Relaxed crystal structures

ReCd7In16Ge8As32 (I-42m), relaxed in r2SCAN+rVV10:
{"group": "I-42m", "cell": {"a": 11.995, "c": 23.506}, "sites": [["Re", "2a", 0, 0, 0], ["Cd", "2b", 0, 0, 0.5], ["Cd", "4c", 0, 0.5, 0], ["Cd", "8i", 0.2485, 0.2485, 0.2492], ["In", "16j", 0.0012, 0.2498, 0.6247], ["In", "16j", 0.0023, 0.2471, 0.8752], ["Ge", "4d", 0, 0.5, 0.25], ["Ge", "4e", 0, 0, 0.251], ["Ge", "8i", 0.246, 0.246, 0.9989], ["As", "8i", 0.1176, 0.1176, 0.3103], ["As", "8i", 0.1182, 0.1182, 0.8075], ["As", "8i", 0.1188, 0.1188, 0.0551], ["As", "8i", 0.1354, 0.1354, 0.5585], ["As", "16j", 0.1168, 0.3807, 0.1897], ["As", "16j", 0.132, 0.3676, 0.9402]]}

CdIn2GeAs4 (I-42m), relaxed in HSEsol:
{"group": "I-42m", "cell": {"a": 5.984, "c": 11.648}, "sites": [["Cd", "2a", 0, 0, 0], ["In", "4d", 0, 0.5, 0.25], ["Ge", "2b", 0, 0, 0.5], ["As", "8i", 0.2351, 0.2351, 0.3809]]}

IrCd7In16Ge8As32 (Fmm2), relaxed in r2SCAN+rVV10:
{"group": "Fmm2", "cell": {"a": 16.975, "b": 17.075, "c": 23.239}, "sites": [["Ir", "4a", 0, 0, 0], ["Cd", "4a", 0, 0, 0.4932], ["Cd", "8b", 0.25, 0.25, 0.4944], ["Cd", "8c", 0, 0.2498, 0.7456], ["Cd", "8d", 0.2491, 0, 0.2439], ["In", "16e", 0.1223, 0.1236, 0.1164], ["In", "16e", 0.1228, 0.1228, 0.873], ["In", "16e", 0.1246, 0.1251, 0.6204], ["In", "16e", 0.1262, 0.1244, 0.3683], ["Ge", "4a", 0, 0, 0.2436], ["Ge", "4a", 0, 0, 0.7454], ["Ge", "8b", 0.25, 0.25, 0.2442], ["Ge", "8c", 0, 0.2473, 0.4932], ["Ge", "8d", 0.2478, 0, 0.9961], ["As", "8c", 0, 0.1168, 0.3036], ["As", "8c", 0, 0.1173, 0.8047], ["As", "8c", 0, 0.1269, 0.0439], ["As", "8c", 0, 0.1314, 0.5539], ["As", "8d", 0.1171, 0, 0.1836], ["As", "8d", 0.1174, 0, 0.6855], ["As", "8d", 0.1199, 0, 0.9441], ["As", "8d", 0.1355, 0, 0.4344], ["As", "16e", 0.1178, 0.2485, 0.4342], ["As", "16e", 0.1312, 0.248, 0.1842], ["As", "16e", 0.2472, 0.1316, 0.8042], ["As", "16e", 0.2495, 0.1179, 0.5543]]}

RhCd8In15Ge8As32 (P1), relaxed in r2SCAN+rVV10:
{"group": "P1", "cell": {"a": 12.06, "b": 11.921, "c": 14.388, "alpha": 114.49, "beta": 114.19, "gamma": 90.04}, "sites": [["Cd", "1a", 0, 0, 0], ["Cd", "1a", -0.0001, -0.0098, 0.489], ["Cd", "1a", 0.0004, 0.4852, -0.0011], ["Cd", "1a", -0.0002, 0.4854, 0.4877], ["Cd", "1a", 0.4976, -0.0122, -0.01], ["Cd", "1a", 0.4981, -0.0103, 0.4934], ["Cd", "1a", 0.4948, 0.4895, -0.0095], ["Cd", "1a", 0.5106, 0.4935, 0.4976], ["Rh", "1a", 0.1213, 0.3499, 0.2441], ["In", "1a", 0.3738, 0.1219, 0.2453], ["In", "1a", 0.1227, 0.3658, 0.7433], ["In", "1a", 0.3643, 0.1117, 0.7363], ["In", "1a", 0.1245, 0.8658, 0.2437], ["In", "1a", 0.3689, 0.6078, 0.2424], ["In", "1a", 0.123, 0.8635, 0.7411], ["In", "1a", 0.3746, 0.6158, 0.7435], ["In", "1a", 0.6223, 0.3638, 0.2404], ["In", "1a", 0.876, 0.1177, 0.2384], ["In", "1a", 0.6216, 0.3638, 0.7403], ["In", "1a", 0.874, 0.1152, 0.7426], ["In", "1a", 0.6234, 0.8638, 0.2425], ["In", "1a", 0.8763, 0.6078, 0.24], ["In", "1a", 0.6232, 0.8644, 0.7409], ["In", "1a", 0.8793, 0.618, 0.7473], ["Ge", "1a", 0.2449, 0.2406, -0.0023], ["Ge", "1a", 0.2489, 0.2476, 0.4877], ["Ge", "1a", 0.2492, 0.7423, -0.0044], ["Ge", "1a", 0.2472, 0.7278, 0.4863], ["Ge", "1a", 0.7398, 0.2364, -0.014], ["Ge", "1a", 0.7504, 0.2392, 0.4921], ["Ge", "1a", 0.7491, 0.7406, -0.007], ["Ge", "1a", 0.7509, 0.7399, 0.4909], ["As", "1a", 0.0734, 0.0687, 0.372], ["As", "1a", 0.1822, 0.4101, 0.1292], ["As", "1a", 0.3073, 0.3177, 0.3704], ["As", "1a", 0.425, 0.1808, 0.1097], ["As", "1a", 0.0703, 0.0617, 0.8733], ["As", "1a", 0.1909, 0.4197, 0.6127], ["As", "1a", 0.3026, 0.2978, 0.8754], ["As", "1a", 0.4211, 0.184, 0.608], ["As", "1a", 0.0749, 0.5362, 0.355], ["As", "1a", 0.1913, 0.9221, 0.1142], ["As", "1a", 0.3066, 0.7968, 0.3735], ["As", "1a", 0.4234, 0.6809, 0.1132], ["As", "1a", 0.0738, 0.5636, 0.8805], ["As", "1a", 0.1856, 0.9079, 0.6035], ["As", "1a", 0.3054, 0.7983, 0.874], ["As", "1a", 0.4275, 0.68, 0.6112], ["As", "1a", 0.5708, 0.0648, 0.3744], ["As", "1a", 0.6872, 0.4167, 0.108], ["As", "1a", 0.8056, 0.2975, 0.3711], ["As", "1a", 0.9286, 0.204, 0.1146], ["As", "1a", 0.5632, 0.0606, 0.8665], ["As", "1a", 0.6972, 0.4189, 0.615], ["As", "1a", 0.8039, 0.2981, 0.8716], ["As", "1a", 0.9268, 0.1809, 0.6103], ["As", "1a", 0.5738, 0.5645, 0.373], ["As", "1a", 0.6911, 0.9194, 0.1114], ["As", "1a", 0.8101, 0.7965, 0.3711], ["As", "1a", 0.9266, 0.683, 0.1118], ["As", "1a", 0.5722, 0.5638, 0.8738], ["As", "1a", 0.6917, 0.9169, 0.6102], ["As", "1a", 0.8092, 0.8043, 0.8766], ["As", "1a", 0.927, 0.6788, 0.6084]]}

HfCd7In16Ge8As32 (I-42m), relaxed in r2SCAN+rVV10:
{"group": "I-42m", "cell": {"a": 12.065, "c": 23.437}, "sites": [["Hf", "2a", 0, 0, 0], ["Cd", "2b", 0, 0, 0.5], ["Cd", "4c", 0, 0.5, 0], ["Cd", "8i", 0.2488, 0.2488, 0.249], ["In", "16j", 0.0008, 0.2497, 0.6252], ["In", "16j", 0.0033, 0.2494, 0.8747], ["Ge", "4d", 0, 0.5, 0.25], ["Ge", "4e", 0, 0, 0.2507], ["Ge", "8i", 0.2487, 0.2487, 0.4993], ["As", "8i", 0.1177, 0.1177, 0.3096], ["As", "8i", 0.1182, 0.1182, 0.808], ["As", "8i", 0.1302, 0.1302, 0.0584], ["As", "8i", 0.132, 0.132, 0.5594], ["As", "16j", 0.1169, 0.3812, 0.19], ["As", "16j", 0.1314, 0.3672, 0.4404]]}

PdCd8In15Ge8As32 (I-4), relaxed in r2SCAN+rVV10:
{"group": "I-4", "cell": {"a": 12.01, "c": 23.365}, "sites": [["Pd", "2a", 0, 0, 0], ["Cd", "8g", 0.0002, 0.2503, 0.3749], ["Cd", "8g", 0.0005, 0.7526, 0.8766], ["In", "2b", 0, 0, 0.5], ["In", "2c", 0, 0.5, 0.25], ["In", "2d", 0, 0.5, 0.75], ["In", "4e", 0, 0, 0.25], ["In", "4f", 0, 0.5, 0.0005], ["In", "8g", 0.2465, 0.7528, 0.9992], ["In", "8g", 0.2497, 0.2501, 0.7499], ["Ge", "8g", 0.0002, 0.7498, 0.6245], ["Ge", "8g", 0.0009, 0.247, 0.1241], ["As", "8g", 0.1087, 0.1237, 0.0617], ["As", "8g", 0.1173, 0.3665, 0.1841], ["As", "8g", 0.1173, 0.6336, 0.0658], ["As", "8g", 0.1174, 0.8672, 0.6843], ["As", "8g", 0.1181, 0.6322, 0.565], ["As", "8g", 0.1179, 0.868, 0.1844], ["As", "8g", 0.1188, 0.1332, 0.5654], ["As", "8g", 0.1186, 0.3683, 0.6835]]}

AuCd8In15Ge8As32 (I-4), relaxed in r2SCAN+rVV10:
{"group": "I-4", "cell": {"a": 12.031, "c": 23.338}, "sites": [["Au", "2a", 0, 0, 0], ["Cd", "8g", 0.0012, 0.2478, 0.1236], ["Cd", "8g", 0.0005, 0.7495, 0.6251], ["In", "2b", 0, 0, 0.5], ["In", "2c", 0, 0.5, 0.25], ["In", "2d", 0, 0.5, 0.75], ["In", "4e", 0, 0, 0.2496], ["In", "4f", 0, 0.5, 0.5002], ["In", "8g", 0.248, 0.2484, 0.001], ["In", "8g", 0.2495, 0.2495, 0.7501], ["Ge", "8g", 0.0004, 0.2499, 0.3753], ["Ge", "8g", 0.0018, 0.7518, 0.876], ["As", "8g", 0.1124, 0.8728, 0.9374], ["As", "8g", 0.1173, 0.1321, 0.8161], ["As", "8g", 0.1174, 0.3667, 0.9345], ["As", "8g", 0.1176, 0.1326, 0.3154], ["As", "8g", 0.1183, 0.3676, 0.4347], ["As", "8g", 0.1181, 0.6323, 0.316], ["As", "8g", 0.1177, 0.6327, 0.8156], ["As", "8g", 0.118, 0.8677, 0.4344]]}
